Relaxed structures from a DFT study of interstitial O in La2O3 (P-3m1)

They can include metastable forms and reference structures, such as a clean host or a free molecule. Learned potentials proposed many of the starting structures, and made any amorphous part.

A periodic cell (La48O73), relaxed in HSE06:
121
Lattice="0 13.5758 0 11.757 -6.7879 0 0 -6.7879 -12.2783" pbc="T T T"
O 5.879 -7.899 -11.387
O 9.802 -7.94 -11.382
O 0.004 -4.526 -11.4
O 3.91 -4.52 -11.367
O 1.967 -1.137 -11.409
O 9.839 -1.115 -11.357
O 0.016 2.258 -11.387
O 3.91 2.284 -11.359
O 7.851 2.278 -11.365
O 1.961 5.666 -11.382
O 7.873 -4.537 -11.335
O 5.889 -1.092 -11.314
La 7.835 -9.036 -10.724
La 9.838 -5.682 -10.697
La 1.951 -5.649 -10.717
La 5.879 -5.645 -10.719
La 0.012 -2.27 -10.736
La 3.915 -2.254 -10.724
La 7.88 -2.249 -10.692
La 1.966 1.121 -10.731
La 9.804 1.142 -10.719
La 5.882 1.183 -10.685
La 0.015 4.509 -10.725
La 3.921 4.549 -10.727
O 9.817 -10.193 -9.191
O 3.917 -6.768 -9.22
O 7.838 -6.806 -9.199
O 11.734 -6.811 -9.237
O 1.938 -3.381 -9.228
O 5.871 -3.407 -9.197
O 9.828 -3.398 -9.211
O 3.867 -0.007 -9.219
O 7.889 0.008 -9.201
O 1.927 3.399 -9.208
O 5.885 3.408 -9.223
O 0.02 6.812 -9.183
La 9.804 -7.925 -7.702
La 3.92 -4.539 -7.696
La 7.834 -4.548 -7.693
La 11.74 -4.508 -7.694
La 5.873 -1.182 -7.735
La 1.951 -1.141 -7.7
La 9.789 -1.12 -7.688
La 3.876 2.25 -7.728
La 7.841 2.255 -7.696
La 11.743 2.271 -7.683
La 5.876 5.646 -7.7
La 1.917 5.684 -7.723
O 3.905 -2.277 -7.055
O 7.846 -2.283 -7.06
O 1.916 1.116 -7.062
O 5.866 1.093 -7.106
O 3.882 4.538 -7.085
O 7.845 4.521 -7.052
O 11.752 -9.048 -7.019
O 5.876 -5.676 -7.032
O 9.795 -5.665 -7.037
O 11.74 -2.257 -7.032
O 9.789 1.138 -7.01
O 1.953 7.941 -7.037
O 3.86 2.229 -5.359
O 3.92 -4.537 -5.256
O 7.833 -4.543 -5.254
O 5.875 -1.204 -5.308
O 1.959 -1.137 -5.252
O 5.862 5.627 -5.253
O 1.9 5.693 -5.286
O 9.802 -7.914 -5.244
O 11.743 -4.517 -5.246
O 9.778 -1.129 -5.246
O 7.802 2.255 -5.249
O 11.743 2.27 -5.232
La 5.844 1.037 -4.699
La 3.829 4.544 -4.689
La 5.867 -5.682 -4.583
La 9.794 -5.654 -4.587
La 0.003 -2.259 -4.582
La 3.91 -2.284 -4.599
La 7.835 -2.288 -4.598
La 11.734 -2.254 -4.59
La 1.947 1.128 -4.612
La 9.774 1.133 -4.576
La 7.866 4.538 -4.624
La 1.946 7.936 -4.592
O 5.352 3.083 -3.439
O 5.877 -3.394 -3.071
O 9.783 -3.397 -3.069
O -0.001 0.001 -3.071
O 3.932 -0.027 -3.096
O 7.837 -0.028 -3.069
O 1.949 3.412 -3.095
O -0.001 6.789 -3.071
O 3.918 6.817 -3.071
O 1.972 10.186 -3.072
O 9.806 3.377 -3.045
O 7.823 6.816 -3.044
O 6.402 3.706 -2.702
La 11.752 -4.528 -1.559
La 1.961 -1.132 -1.554
La 5.888 -1.105 -1.558
La 1.981 5.656 -1.565
La 0.021 9.043 -1.551
La 7.846 -4.503 -1.542
La 9.809 -1.147 -1.549
La 7.927 2.245 -1.452
La 3.89 2.251 -1.517
La 9.808 5.661 -1.529
La 3.921 9.077 -1.543
La 5.911 5.752 -1.442
O 9.796 -5.65 -0.89
O 7.836 -2.25 -0.886
O 3.923 -2.244 -0.887
O 1.953 1.128 -0.896
O 9.856 1.096 -0.855
O 5.893 1.162 -0.888
O 0.013 4.519 -0.909
O 3.954 4.534 -0.892
O 1.978 7.919 -0.895
O 0.013 11.307 -0.894
O 7.895 4.56 -0.782
O 5.88 7.993 -0.832

A periodic cell (La48O73, charge -2), relaxed in HSE06:
121
Lattice="0 13.5758 0 11.757 -6.7879 0 0 -6.7879 -12.2783" pbc="T T T"
O 9.823 -7.921 -11.39
O 0.018 -4.533 -11.367
O 7.821 -4.533 -11.367
O 11.742 -4.544 -11.384
O 1.951 -1.108 -11.392
O 5.888 -1.108 -11.392
O 9.772 -1.133 -11.39
O 7.854 2.245 -11.384
O 3.919 2.28 -11.373
O 6.032 -8.011 -11.285
O 3.919 -4.349 -11.277
O 1.808 5.564 -11.285
La 2.072 -5.725 -10.836
La 5.767 -5.724 -10.836
La 3.92 4.646 -10.84
La 7.925 -9.097 -10.702
La 9.767 -5.671 -10.721
La 0.033 -2.276 -10.723
La 7.806 -2.275 -10.723
La 11.671 -2.309 -10.702
La 3.919 -2.163 -10.699
La 9.829 1.117 -10.721
La 1.962 1.163 -10.719
La 5.877 1.163 -10.719
O 9.836 -10.191 -9.215
O 3.919 -6.799 -9.202
O 7.925 -6.804 -9.161
O 9.76 -3.403 -9.215
O 0.015 -0.001 -9.173
O 3.919 0.034 -9.201
O 7.824 0 -9.173
O 11.671 -0.016 -9.162
O 1.939 -3.295 -9.142
O 5.9 -3.295 -9.143
O 1.913 3.314 -9.144
O 5.925 3.314 -9.145
La 9.8 -7.907 -7.681
La 3.919 -4.499 -7.72
La 7.838 -4.521 -7.715
La 1.947 -1.141 -7.657
La 5.892 -1.141 -7.657
La 9.796 -1.119 -7.681
La 0.026 2.25 -7.675
La 7.813 2.25 -7.676
La 3.919 2.264 -7.692
La 1.954 5.649 -7.724
La 5.884 5.649 -7.724
La 0.001 9.055 -7.715
O 5.875 -5.652 -7.078
O 3.919 4.522 -7.055
O 1.964 7.923 -7.078
O 11.755 -9.046 -7
O 9.808 -5.652 -7.025
O 3.92 -2.254 -6.996
O 7.84 -2.258 -7.001
O 1.967 1.123 -6.98
O 5.872 1.123 -6.98
O 9.788 1.136 -7.025
O 0 4.52 -7.042
O 7.838 4.519 -7.042
O 9.788 -7.923 -5.255
O 3.919 -4.533 -5.283
O 7.841 -4.529 -5.279
O 9.807 -1.135 -5.254
O 11.755 2.259 -5.278
O 1.967 5.666 -5.299
O 5.872 5.666 -5.3
O 1.964 -1.135 -5.201
O 5.875 -1.135 -5.202
O 0.001 2.269 -5.237
O 3.919 2.267 -5.225
O 7.838 2.269 -5.238
La 9.796 -5.668 -4.598
La 5.892 -5.647 -4.623
La 0.001 -2.266 -4.564
La 3.92 -2.288 -4.56
La 7.838 -2.266 -4.564
La 1.954 1.139 -4.555
La 5.884 1.139 -4.556
La 9.8 1.12 -4.598
La 0.026 4.539 -4.604
La 3.92 4.524 -4.587
La 7.813 4.539 -4.604
La 1.947 7.929 -4.623
O 11.671 -6.771 -3.118
O 5.9 -3.493 -3.138
O 9.76 -3.384 -3.064
O 3.92 0.012 -3.078
O 7.924 0.017 -3.117
O 9.836 3.404 -3.064
O 1.914 3.474 -3.134
O 5.925 3.475 -3.135
O 0.015 6.789 -3.106
O 3.92 6.755 -3.078
O 7.823 6.789 -3.106
O 1.939 10.083 -3.137
La 7.806 -4.512 -1.556
La 11.67 -4.478 -1.578
La 9.766 -1.117 -1.559
La 7.925 2.31 -1.578
La 1.962 5.626 -1.56
La 5.877 5.626 -1.56
La 9.829 5.671 -1.559
La 3.919 8.951 -1.58
La 0.033 9.064 -1.556
La 2.072 -1.063 -1.443
La 5.767 -1.062 -1.443
La 3.919 2.143 -1.44
O 3.92 -2.438 -1.002
O 1.807 1.224 -0.994
O 6.031 1.225 -0.994
O 9.772 -5.654 -0.89
O 7.82 -2.254 -0.912
O 11.742 -2.244 -0.895
O 9.823 1.133 -0.89
O 3.919 4.509 -0.907
O 7.854 4.544 -0.895
O 1.951 7.897 -0.887
O 5.888 7.897 -0.887
O 0.018 11.321 -0.912
O 3.919 0 0

A periodic cell (La48O73), relaxed in DD-r2SCAN (22.5% exact exchange):
121
Lattice="0 13.59 0 11.7693 -6.795 0 0 -6.795 -12.2225" pbc="T T T"
O 1.969 -1.139 -11.352
O 5.885 -7.908 -11.329
O 9.814 -7.948 -11.326
O 0.004 -4.532 -11.346
O 3.915 -4.526 -11.311
O 7.883 -4.545 -11.276
O 5.895 -1.093 -11.253
O 9.848 -1.117 -11.301
O 0.016 2.26 -11.331
O 3.914 2.286 -11.3
O 7.86 2.28 -11.307
O 1.962 5.672 -11.326
La 7.845 -9.045 -10.667
La 1.954 -5.655 -10.665
La 5.886 -5.651 -10.664
La 0.013 -2.274 -10.682
La 3.919 -2.258 -10.668
La 1.968 1.121 -10.675
La 9.816 1.141 -10.665
La 0.014 4.515 -10.671
La 3.924 4.554 -10.67
La 9.849 -5.689 -10.641
La 7.887 -2.254 -10.636
La 5.889 1.183 -10.625
O 3.92 -6.777 -9.177
O 7.849 -6.813 -9.157
O 11.754 -6.818 -9.191
O 1.94 -3.388 -9.185
O 5.878 -3.413 -9.158
O 9.839 -3.403 -9.168
O 3.874 -0.009 -9.175
O 7.896 0.009 -9.159
O 1.931 3.403 -9.166
O 5.891 3.413 -9.176
O 9.829 -10.202 -9.149
O 0.016 6.818 -9.143
La 9.815 -7.935 -7.669
La 7.845 -4.554 -7.664
La 3.924 -4.545 -7.667
La 11.755 -4.515 -7.663
La 5.88 -1.183 -7.708
La 1.954 -1.141 -7.669
La 9.801 -1.121 -7.659
La 3.883 2.254 -7.698
La 7.85 2.258 -7.666
La 11.757 2.274 -7.652
La 1.92 5.689 -7.693
La 5.883 5.651 -7.67
O 5.874 1.093 -7.081
O 3.886 4.545 -7.058
O 11.765 -9.058 -6.988
O 5.884 -5.682 -7.005
O 9.807 -5.672 -7.008
O 3.909 -2.28 -7.027
O 7.855 -2.286 -7.034
O 11.753 -2.26 -7.003
O 1.921 1.117 -7.032
O 9.8 1.139 -6.982
O 7.854 4.525 -7.023
O 1.955 7.948 -7.008
O 5.883 -1.21 -5.283
O 3.868 2.232 -5.332
O 1.901 5.7 -5.257
O 9.811 -7.925 -5.214
O 3.924 -4.543 -5.227
O 7.843 -4.549 -5.226
O 11.757 -4.523 -5.216
O 1.963 -1.138 -5.221
O 9.789 -1.131 -5.218
O 7.811 2.256 -5.22
O 11.756 2.273 -5.202
O 5.869 5.633 -5.224
La 5.854 1.033 -4.673
La 3.832 4.552 -4.661
La 5.875 -5.688 -4.557
La 9.806 -5.662 -4.559
La 0.003 -2.26 -4.553
La 3.915 -2.288 -4.573
La 7.844 -2.292 -4.573
La 11.747 -2.256 -4.563
La 1.955 1.131 -4.584
La 7.87 4.54 -4.594
La 1.948 7.945 -4.564
La 9.785 1.134 -4.549
O 5.369 3.089 -3.439
O 5.885 -3.398 -3.056
O 9.794 -3.401 -3.056
O 0 0 -3.056
O 3.941 -0.022 -3.083
O 7.845 -0.025 -3.056
O 1.959 3.414 -3.081
O 0 6.795 -3.056
O 3.925 6.82 -3.055
O 1.975 10.195 -3.056
O 9.81 3.381 -3.03
O 7.829 6.817 -3.029
O 6.4 3.706 -2.673
La 11.766 -4.535 -1.559
La 1.963 -1.133 -1.552
La 5.894 -1.107 -1.554
La 1.984 5.661 -1.562
La 7.854 -4.507 -1.538
La 9.821 -1.15 -1.547
La 7.937 2.243 -1.451
La 3.899 2.255 -1.518
La 9.815 5.664 -1.527
La 0.023 9.051 -1.548
La 3.925 9.087 -1.539
La 5.916 5.762 -1.439
O 9.806 -5.657 -0.891
O 7.845 -2.252 -0.884
O 3.926 -2.246 -0.886
O 1.958 1.129 -0.898
O 9.869 1.095 -0.855
O 5.901 1.162 -0.887
O 0.014 4.522 -0.91
O 3.959 4.539 -0.891
O 1.981 7.926 -0.894
O 0.012 11.318 -0.896
O 7.901 4.563 -0.779
O 5.886 8.005 -0.828

A periodic cell (La48O73, charge -2), relaxed in DD-r2SCAN (22.5% exact exchange):
121
Lattice="0 13.59 0 11.7693 -6.795 0 0 -6.795 -12.2225" pbc="T T T"
O 9.834 -7.929 -11.332
O 0.016 -4.537 -11.314
O 7.831 -4.537 -11.314
O 11.755 -4.549 -11.327
O 1.953 -1.11 -11.334
O 5.894 -1.11 -11.334
O 9.783 -1.134 -11.332
O 7.862 2.246 -11.327
O 3.924 2.279 -11.319
O 6.037 -8.02 -11.227
O 3.924 -4.354 -11.221
O 1.81 5.57 -11.227
La 2.071 -5.729 -10.779
La 5.776 -5.729 -10.779
La 3.924 4.648 -10.782
La 9.778 -5.676 -10.667
La 0.032 -2.279 -10.669
La 7.815 -2.279 -10.669
La 9.839 1.119 -10.667
La 1.964 1.163 -10.665
La 5.883 1.163 -10.665
La 7.929 -9.105 -10.646
La 11.687 -2.31 -10.646
La 3.924 -2.171 -10.644
O 9.846 -10.204 -9.168
O 9.771 -3.409 -9.168
O 3.924 0.034 -9.154
O 3.924 -6.804 -9.15
O 7.921 -6.806 -9.123
O 1.941 -3.315 -9.107
O 5.906 -3.315 -9.107
O 0.013 0 -9.132
O 7.834 0 -9.132
O 11.696 -0.011 -9.123
O 1.923 3.327 -9.109
O 5.924 3.327 -9.108
La 9.813 -7.918 -7.651
La 3.924 -4.508 -7.691
La 7.842 -4.528 -7.685
La 9.803 -1.123 -7.651
La 3.924 2.269 -7.662
La 1.957 5.654 -7.696
La 5.89 5.654 -7.696
La 0.006 9.062 -7.685
La 1.952 -1.138 -7.627
La 5.895 -1.138 -7.627
La 0.021 2.252 -7.645
La 7.826 2.252 -7.645
O 5.88 -5.661 -7.043
O 9.816 -5.66 -6.996
O 0.001 -2.261 -6.975
O 3.924 -2.258 -6.973
O 7.847 -2.261 -6.975
O 11.767 -2.272 -7.014
O 1.966 1.126 -6.955
O 5.881 1.126 -6.955
O 9.801 1.135 -6.996
O 3.924 4.527 -7.022
O 7.849 4.523 -7.015
O 1.967 7.929 -7.043
O 1.966 5.668 -5.267
O 5.881 5.668 -5.267
O 9.801 -7.931 -5.226
O 3.924 -4.538 -5.249
O 7.847 -4.534 -5.247
O 11.767 -4.524 -5.207
O 1.967 -1.135 -5.179
O 5.88 -1.135 -5.179
O 9.816 -1.136 -5.226
O 3.924 2.267 -5.2
O 7.849 2.271 -5.207
O 0.001 9.056 -5.247
La 5.895 -5.657 -4.595
La 9.803 -5.673 -4.571
La 9.813 1.122 -4.571
La 0.021 4.543 -4.577
La 3.924 4.526 -4.56
La 7.826 4.543 -4.577
La 1.952 7.933 -4.595
La 0.006 -2.267 -4.537
La 3.924 -2.288 -4.531
La 7.842 -2.267 -4.537
La 1.957 1.14 -4.526
La 5.89 1.14 -4.526
O 11.696 -6.784 -3.099
O 5.906 -3.481 -3.115
O 9.771 -3.386 -3.054
O 3.924 0.009 -3.072
O 7.921 0.011 -3.099
O 9.846 3.409 -3.054
O 1.923 3.468 -3.114
O 5.924 3.468 -3.113
O 0.013 6.795 -3.09
O 3.924 6.76 -3.068
O 7.834 6.795 -3.09
O 1.941 10.109 -3.115
La 7.815 -4.517 -1.553
La 11.687 -4.485 -1.576
La 9.778 -1.119 -1.555
La 7.929 2.31 -1.576
La 1.964 5.631 -1.557
La 5.883 5.631 -1.557
La 9.839 5.676 -1.555
La 3.924 8.965 -1.578
La 0.032 9.073 -1.553
La 2.071 -1.066 -1.443
La 5.776 -1.066 -1.443
La 3.924 2.147 -1.44
O 3.924 -2.442 -1.001
O 1.81 1.224 -0.995
O 6.037 1.224 -0.995
O 9.783 -5.661 -0.89
O 7.831 -2.258 -0.908
O 11.755 -2.246 -0.895
O 9.834 1.134 -0.89
O 3.924 4.515 -0.903
O 7.862 4.549 -0.895
O 1.953 7.904 -0.888
O 5.894 7.904 -0.888
O 0.016 11.332 -0.908
O 3.924 0 0

A periodic cell (La48O73), relaxed in r2SCAN:
121
Lattice="0 13.632 0 11.8057 -6.816 0 0 -6.816 -12.2535" pbc="T T T"
O 9.845 -7.975 -11.353
O 5.904 -7.934 -11.357
O 0.005 -4.547 -11.376
O 1.974 -1.142 -11.381
O 0.016 2.268 -11.36
O 1.967 5.691 -11.356
O 7.909 -4.561 -11.304
O 3.929 -4.537 -11.341
O 5.913 -1.095 -11.281
O 9.877 -1.123 -11.332
O 3.925 2.295 -11.328
O 7.885 2.286 -11.334
La 7.869 -9.074 -10.692
La 1.962 -5.671 -10.692
La 5.904 -5.669 -10.689
La 9.882 -5.708 -10.665
La 0.013 -2.282 -10.707
La 3.93 -2.263 -10.694
La 7.91 -2.263 -10.663
La 1.974 1.126 -10.7
La 9.846 1.143 -10.691
La 0.014 4.528 -10.697
La 3.935 4.569 -10.694
La 5.907 1.188 -10.649
O 9.86 -10.235 -9.17
O 3.932 -6.795 -9.203
O 7.874 -6.837 -9.178
O 11.791 -6.838 -9.214
O 1.946 -3.398 -9.211
O 5.897 -3.423 -9.181
O 9.87 -3.414 -9.191
O 3.883 -0.008 -9.199
O 7.922 0.008 -9.181
O 1.935 3.414 -9.189
O 5.909 3.423 -9.2
O 0.015 6.838 -9.166
La 9.843 -7.961 -7.689
La 3.936 -4.558 -7.689
La 7.871 -4.569 -7.686
La 11.792 -4.529 -7.683
La 5.899 -1.189 -7.731
La 1.959 -1.143 -7.689
La 9.832 -1.126 -7.681
La 3.896 2.262 -7.717
La 7.876 2.263 -7.687
La 11.792 2.282 -7.674
La 1.924 5.708 -7.716
La 5.902 5.669 -7.692
O 7.88 -2.295 -7.052
O 5.893 1.095 -7.1
O 3.897 4.561 -7.076
O 11.801 -9.085 -7.005
O 5.902 -5.699 -7.024
O 9.838 -5.692 -7.025
O 3.921 -2.286 -7.046
O 11.789 -2.268 -7.021
O 1.928 1.122 -7.048
O 9.832 1.142 -6.999
O 7.876 4.537 -7.039
O 1.961 7.975 -7.028
O 5.903 -1.217 -5.299
O 3.882 2.24 -5.343
O 1.904 5.721 -5.272
O 9.837 -7.952 -5.224
O 3.937 -4.556 -5.241
O 7.868 -4.564 -5.239
O 11.794 -4.538 -5.228
O 1.969 -1.14 -5.234
O 9.819 -1.136 -5.231
O 7.837 2.26 -5.233
O 11.792 2.281 -5.215
O 5.887 5.653 -5.238
La 5.875 1.032 -4.684
La 3.842 4.572 -4.672
La 5.893 -5.704 -4.567
La 9.837 -5.681 -4.568
La 0.003 -2.266 -4.562
La 3.927 -2.294 -4.583
La 7.87 -2.301 -4.582
La 11.784 -2.264 -4.573
La 1.962 1.136 -4.592
La 9.817 1.137 -4.559
La 7.889 4.55 -4.602
La 1.954 7.972 -4.574
O 5.383 3.098 -3.464
O 5.903 -3.408 -3.064
O 9.824 -3.412 -3.062
O 0 0 -3.064
O 3.956 -0.025 -3.093
O 7.869 -0.027 -3.063
O 1.965 3.429 -3.091
O 0 6.816 -3.064
O 3.937 6.843 -3.064
O 1.982 10.228 -3.065
O 9.841 3.387 -3.036
O 7.85 6.84 -3.034
O 6.422 3.718 -2.663
La 11.803 -4.55 -1.565
La 9.851 -1.156 -1.553
La 1.969 -1.135 -1.559
La 5.913 -1.112 -1.56
La 1.989 5.679 -1.568
La 0.022 9.08 -1.554
La 7.879 -4.522 -1.544
La 7.964 2.244 -1.455
La 3.917 2.266 -1.525
La 9.844 5.68 -1.535
La 3.936 9.117 -1.545
La 5.931 5.784 -1.443
O 9.837 -5.676 -0.894
O 3.938 -2.252 -0.888
O 7.869 -2.261 -0.886
O 1.968 1.136 -0.903
O 9.902 1.095 -0.855
O 5.919 1.163 -0.889
O 0.014 4.534 -0.912
O 3.968 4.556 -0.894
O 1.987 7.951 -0.896
O 0.012 11.353 -0.899
O 7.924 4.576 -0.784
O 5.903 8.033 -0.828

A periodic cell (La48O73, charge -2), relaxed in r2SCAN:
121
Lattice="0 13.632 0 11.8057 -6.816 0 0 -6.816 -12.2535" pbc="T T T"
O 9.864 -7.954 -11.361
O 11.791 -4.563 -11.356
O 1.959 -1.114 -11.363
O 5.913 -1.114 -11.363
O 9.813 -1.138 -11.361
O 7.886 2.253 -11.356
O 6.056 -8.045 -11.255
O 0.017 -4.552 -11.342
O 7.854 -4.552 -11.342
O 3.936 2.287 -11.347
O 1.815 5.587 -11.255
O 3.936 -4.367 -11.248
La 2.077 -5.746 -10.804
La 5.795 -5.747 -10.804
La 3.936 4.66 -10.807
La 7.955 -9.134 -10.67
La 9.808 -5.694 -10.692
La 0.032 -2.286 -10.694
La 7.84 -2.286 -10.694
La 11.722 -2.318 -10.67
La 3.936 -2.175 -10.669
La 9.869 1.122 -10.692
La 1.97 1.166 -10.69
La 5.901 1.166 -10.69
O 9.877 -10.236 -9.194
O 3.936 -6.826 -9.173
O 9.801 -3.42 -9.194
O 0.014 -0.001 -9.155
O 3.936 0.034 -9.18
O 7.857 -0.001 -9.155
O 7.947 -6.827 -9.145
O 1.947 -3.323 -9.128
O 5.925 -3.323 -9.128
O 11.73 -0.011 -9.145
O 1.929 3.335 -9.13
O 5.942 3.335 -9.13
La 9.843 -7.942 -7.672
La 3.936 -4.522 -7.713
La 7.866 -4.542 -7.707
La 9.834 -1.126 -7.672
La 0.022 2.258 -7.666
La 3.936 2.276 -7.683
La 7.849 2.258 -7.666
La 1.964 5.672 -7.717
La 5.908 5.672 -7.717
La 0.006 9.09 -7.707
La 1.957 -1.143 -7.648
La 5.914 -1.143 -7.648
O 5.898 -5.678 -7.062
O 1.973 7.954 -7.062
O 9.847 -5.677 -7.014
O 0 -2.268 -6.992
O 3.936 -2.265 -6.99
O 7.872 -2.268 -6.992
O 11.804 -2.279 -7.033
O 1.973 1.129 -6.972
O 5.899 1.129 -6.972
O 9.831 1.139 -7.014
O 3.936 4.541 -7.04
O 7.873 4.537 -7.033
O 3.936 -4.552 -5.264
O 7.872 -4.548 -5.261
O 1.973 5.687 -5.281
O 5.899 5.687 -5.281
O 0 9.084 -5.261
O 9.831 -7.956 -5.239
O 11.804 -4.538 -5.22
O 1.973 -1.138 -5.191
O 5.898 -1.139 -5.191
O 9.847 -1.14 -5.239
O 3.936 2.274 -5.212
O 7.873 2.278 -5.22
La 5.914 -5.674 -4.605
La 9.834 -5.691 -4.581
La 9.843 1.125 -4.581
La 3.936 4.539 -4.569
La 0.022 4.557 -4.587
La 7.849 4.557 -4.587
La 1.957 7.958 -4.605
La 0.006 -2.274 -4.546
La 3.936 -2.295 -4.541
La 7.866 -2.274 -4.546
La 1.964 1.143 -4.536
La 5.908 1.143 -4.536
O 11.731 -6.805 -3.108
O 5.925 -3.493 -3.125
O 9.801 -3.397 -3.06
O 3.936 0.009 -3.08
O 7.947 0.011 -3.108
O 9.876 3.419 -3.06
O 1.929 3.48 -3.123
O 5.942 3.48 -3.123
O 0.014 6.816 -3.098
O 3.936 6.781 -3.073
O 7.857 6.816 -3.098
O 1.947 10.139 -3.125
La 7.84 -4.531 -1.559
La 11.722 -4.499 -1.583
La 9.808 -1.123 -1.561
La 7.955 2.317 -1.583
La 1.97 5.649 -1.563
La 5.901 5.649 -1.563
La 9.869 5.693 -1.561
La 3.936 8.991 -1.584
La 0.032 9.101 -1.559
La 2.076 -1.07 -1.449
La 5.795 -1.071 -1.449
La 3.936 2.155 -1.446
O 3.936 -2.449 -1.004
O 1.815 1.229 -0.998
O 6.056 1.228 -0.998
O 9.813 -5.679 -0.892
O 7.854 -2.265 -0.911
O 11.791 -2.253 -0.897
O 9.864 1.137 -0.892
O 3.936 4.528 -0.906
O 7.886 4.563 -0.897
O 1.959 7.929 -0.89
O 5.913 7.929 -0.89
O 0.017 11.367 -0.911
O 3.936 0 0.001
